Relaxed structures: Al0.125Ga0.875As/GaAs0.75Sb0.25 on GaAs(001)

Each layer is strained to the substrate's lattice, and an alloy is one quasirandom cell.

A superlattice of the two layers (Al4As42Ga44Sb6), relaxed in r2SCAN:
96
Lattice="7.9917 0 0 0 7.9917 0 0 0 34.5572" pbc="T T T"
Ga -0.001 3.993 0.625
Al 0.021 0.005 0.663
Ga 4.004 3.905 0.71
Ga 3.974 0.081 0.756
As 1.974 0.021 2.135
As 6.019 0.018 2.098
As 1.982 3.976 2.088
As 6.019 3.975 2.093
Ga 1.974 2.009 3.547
Al 6.016 1.996 3.528
Ga 1.999 5.984 3.505
Ga 5.994 5.992 3.494
As 4 2.002 4.92
As 3.998 5.99 4.915
As 7.99 5.989 4.92
As 7.985 2.001 4.964
Ga 3.994 -0.001 6.334
Ga 3.996 3.996 6.337
Ga 0.001 7.981 6.349
Ga 7.991 4.004 6.353
As 2.001 3.999 7.755
As 5.989 3.998 7.754
As 2.001 7.987 7.757
As 5.99 7.988 7.756
Ga 1.997 1.999 9.167
Ga 5.992 2.001 9.164
Ga 1.999 5.991 9.17
Ga 5.991 5.989 9.168
As 3.997 2.001 10.582
As 7.988 1.998 10.584
As 3.996 5.989 10.58
As 7.99 5.991 10.582
Ga 0 3.997 12.003
Ga 3.994 4 12.001
Ga 4.001 7.987 11.984
Al 7.979 7.988 11.99
As 2.001 3.999 13.425
As 5.989 3.997 13.422
As 1.998 7.988 13.377
As 5.989 7.988 13.415
Ga 2.011 1.971 14.808
Al 5.979 1.994 14.826
Ga 1.999 6.02 14.821
Ga 5.99 5.994 14.846
As 0.008 1.974 16.198
As 3.987 1.978 16.252
As 0.01 6.016 16.25
As 3.983 6.015 16.257
Ga 0.07 3.969 17.587
Ga 3.917 3.996 17.632
Ga 4.001 0.002 17.719
Ga 7.986 0.029 17.681
As 1.98 0.02 19.101
As 1.973 3.972 19.087
Sb 6.011 3.985 19.147
As 6.015 0.032 19.153
Ga 1.929 5.991 20.46
Ga 1.992 1.995 20.555
Ga 6.105 6.094 20.623
Ga 5.996 1.922 20.709
As 0.078 6.01 22.046
Sb 3.959 6.002 22.048
As 0.054 1.982 22.058
As 3.94 1.98 22.057
Ga 0.106 0 23.491
Ga 0.089 3.996 23.468
Ga 3.885 0.083 23.567
Ga 3.904 3.903 23.551
As 1.977 0.014 25.034
Sb 6.007 0.012 25.038
As 1.978 3.981 25.028
Sb 6.01 3.981 25.041
Ga 1.996 6.007 26.448
Ga 1.983 1.985 26.465
Ga 5.989 5.993 26.649
Ga 6.005 1.996 26.668
As 0.06 1.981 27.967
As 3.936 1.984 27.971
As 0.056 6.012 27.969
As 3.934 6.01 27.971
Ga 0.109 3.983 29.333
Ga 0.032 0.017 29.415
Ga 3.966 0.001 29.433
Ga 3.881 3.998 29.36
As 6.01 0.028 30.826
Sb 6.005 3.989 30.829
As 1.984 0.015 30.875
As 1.979 3.978 30.87
Ga 1.92 5.992 32.249
Ga 1.997 1.994 32.329
Ga 6.094 6.097 32.302
Ga 5.994 1.92 32.38
As 0.013 1.978 33.778
As 3.985 1.973 33.788
As 0.025 6.016 33.779
Sb 3.992 6.01 33.781
